Relaxed point defects in Ba2BiTaO6 (R-3)

Each is one defect in a periodic cell, named by the atoms that it adds and removes. Nearby atoms may have rearranged, and its site needn't be the most stable one. Unless it was free, the lattice is the bulk crystal's, which may come from another functional.

N in place of one O atom (Ba12Bi6NO35Ta6, charge -1), loosely relaxed in r2SCAN:
60
Lattice="0 3.5185 9.8113 0 10.5554 0 -9.1412 5.2777 0" pbc="T T T"
Bi -9.131 5.356 0.038
Bi -6.101 10.556 0.007
Ba -6.079 7.042 1.207
Ba -0.012 7.021 1.215
Ba -3.021 12.359 1.207
O -4.873 4.576 1.277
N -8.898 7.141 1.312
O -2.753 7.213 1.281
O -4.61 9.332 1.314
O -7.889 9.876 1.314
O -1.841 9.889 1.299
O -5.788 12.459 1.326
O -7.651 14.597 1.342
O -1.574 4.143 1.367
Ta -9.119 8.705 2.4
Ta -3.043 8.806 2.447
Ta -6.091 14.074 2.453
O -6.392 5.134 3.591
O -0.263 5.192 3.588
O -4.265 7.73 3.606
O -7.6 8.278 3.642
O -1.501 8.262 3.578
O -3.367 10.412 3.583
O -7.296 13.006 3.635
O -4.527 13.554 3.591
O -1.243 2.552 3.701
Ba -2.991 5.252 3.675
Ba -6.12 10.537 3.678
Ba -0.001 10.553 3.705
Bi -6.08 7.022 4.901
Bi -9.13 12.268 4.891
Bi -3.056 12.302 4.904
Ba -0.015 3.51 6.117
Ba -3.046 8.779 6.116
O -1.528 11.013 6.122
Ba -6.1 14.079 6.114
O -4.616 5.805 6.236
O -1.839 6.315 6.168
O -5.794 8.925 6.245
O -7.663 11.056 6.239
O -4.896 11.615 6.152
O -8.794 14.197 6.224
O -7.892 16.881 6.192
O -2.772 14.19 6.276
Ta -0.005 10.538 7.346
Ta -3.049 5.281 7.364
Ta -6.08 10.554 7.357
O -0.395 12.107 8.407
O -1.511 4.796 8.516
O -3.369 6.92 8.476
O -1.238 9.436 8.483
O -4.507 10.062 8.472
O -6.365 12.199 8.465
O -7.605 15.314 8.525
Ba -6.103 7.033 8.606
O -7.261 9.522 8.575
Ba -9.108 12.309 8.575
Ba -3.037 12.335 8.616
O -4.272 14.802 8.564
Bi -3.03 8.801 9.795

N in place of one O atom (Ba12Bi6NO35Ta6, charge +1), loosely relaxed in r2SCAN:
60
Lattice="0 3.5185 9.8113 0 10.5554 0 -9.1412 5.2777 0" pbc="T T T"
Bi -9.136 5.308 0.031
Bi -3.045 5.264 0.035
Ba -6.123 7.025 1.211
O -1.675 9.776 1.198
Ba -9.13 12.323 1.223
Ba -3.046 12.263 1.205
O -7.71 14.734 1.229
O -4.865 4.581 1.298
N -9.011 7.052 1.264
O -2.791 7.147 1.316
O -4.538 9.372 1.292
O -7.938 9.789 1.26
O -5.896 12.508 1.279
O -1.617 4.116 1.426
Ta -0.009 3.41 2.392
Ta -3.047 8.762 2.454
Ta -6.092 14.086 2.456
O -3.221 10.42 3.532
O -6.437 5.146 3.572
O -0.197 5.117 3.596
O -4.275 7.797 3.621
O -7.565 8.208 3.552
O -1.514 8.195 3.582
O -7.387 13.057 3.573
O -4.616 13.55 3.59
O -1.234 2.508 3.722
Ba -3.003 5.263 3.697
Ba -6.112 10.545 3.685
Ba -0.023 10.519 3.655
Bi -6.158 7.033 4.894
Bi -0.003 6.956 4.871
Bi -3.005 12.318 4.925
Ba -0.023 3.529 6.132
Ba -3.057 8.768 6.108
Ba -6.111 14.047 6.117
O -1.771 6.251 6.237
O -7.655 11.108 6.219
O -4.895 11.556 6.222
O -2.788 14.176 6.233
O -8.937 14.284 6.249
O -7.923 16.915 6.192
O -4.563 5.812 6.274
O -5.876 8.91 6.27
O -1.574 11.196 6.318
Ta -3.075 5.233 7.364
Ta -6.11 10.563 7.364
Ta -9.122 15.837 7.363
O -1.438 4.525 8.532
O -6.435 12.167 8.501
O -4.279 14.744 8.544
O -7.571 15.322 8.468
O -3.207 6.789 8.567
Ba -0.041 7.004 8.574
Ba -6.107 7.072 8.623
O -7.496 9.492 8.564
O -1.209 9.641 8.612
O -4.649 9.98 8.553
Ba -3 12.304 8.617
O -0.165 12.347 8.606
Bi -6.117 14.061 9.805

N in place of one O atom (Ba12Bi6NO35Ta6, atomic moments summing to 0.9 μB), loosely relaxed in r2SCAN:
60
Lattice="0 3.5185 9.8113 0 10.5554 0 -9.1412 5.2777 0" pbc="T T T"
Bi -9.131 5.332 0.031
Bi -3.029 5.284 0.009
Bi -6.1 10.557 0.002
Ba -6.084 7.042 1.211
Ba 0.001 7.031 1.227
O -1.787 9.84 1.247
Ba -3.039 12.332 1.202
O -4.873 4.58 1.274
N -8.953 7.136 1.285
O -2.761 7.186 1.299
O -4.583 9.344 1.307
O -7.909 9.858 1.288
O -5.837 12.477 1.315
O -7.665 14.648 1.298
O -1.592 4.157 1.405
Ta -9.127 8.718 2.404
Ta -3.042 8.794 2.445
Ta -6.092 14.092 2.452
O -6.407 5.154 3.575
O -0.204 5.167 3.616
O -4.26 7.762 3.62
O -1.491 8.245 3.573
O -7.571 8.25 3.583
O -3.293 10.422 3.558
O -7.335 13.043 3.62
O -4.559 13.565 3.589
O -1.237 2.551 3.707
Ba -2.992 5.268 3.683
Ba -6.107 10.556 3.683
Ba -0.008 10.557 3.701
Bi -6.1 7.038 4.894
Bi -9.133 12.285 4.896
Bi -3.046 12.324 4.91
Ba -0.007 3.537 6.109
Ba -3.043 8.792 6.12
Ba -6.117 14.08 6.112
O -4.591 5.814 6.249
O -1.81 6.304 6.182
O -5.828 8.941 6.234
O -7.667 11.114 6.238
O -4.902 11.612 6.176
O -2.78 14.194 6.245
O -8.896 14.252 6.217
O -7.914 16.893 6.174
O -1.568 11.128 6.257
Ta -3.052 5.265 7.359
Ta -6.092 10.566 7.358
Ta -9.134 15.85 7.363
O -1.469 4.684 8.485
O -3.28 6.874 8.51
O -7.351 9.502 8.541
O -4.561 10.043 8.495
O -6.397 12.182 8.492
O -0.238 12.203 8.514
O -7.569 15.298 8.464
Ba -6.083 7.044 8.608
Ba -0.002 7.036 8.569
O -1.212 9.538 8.553
Ba -3.019 12.327 8.605
O -4.26 14.788 8.556
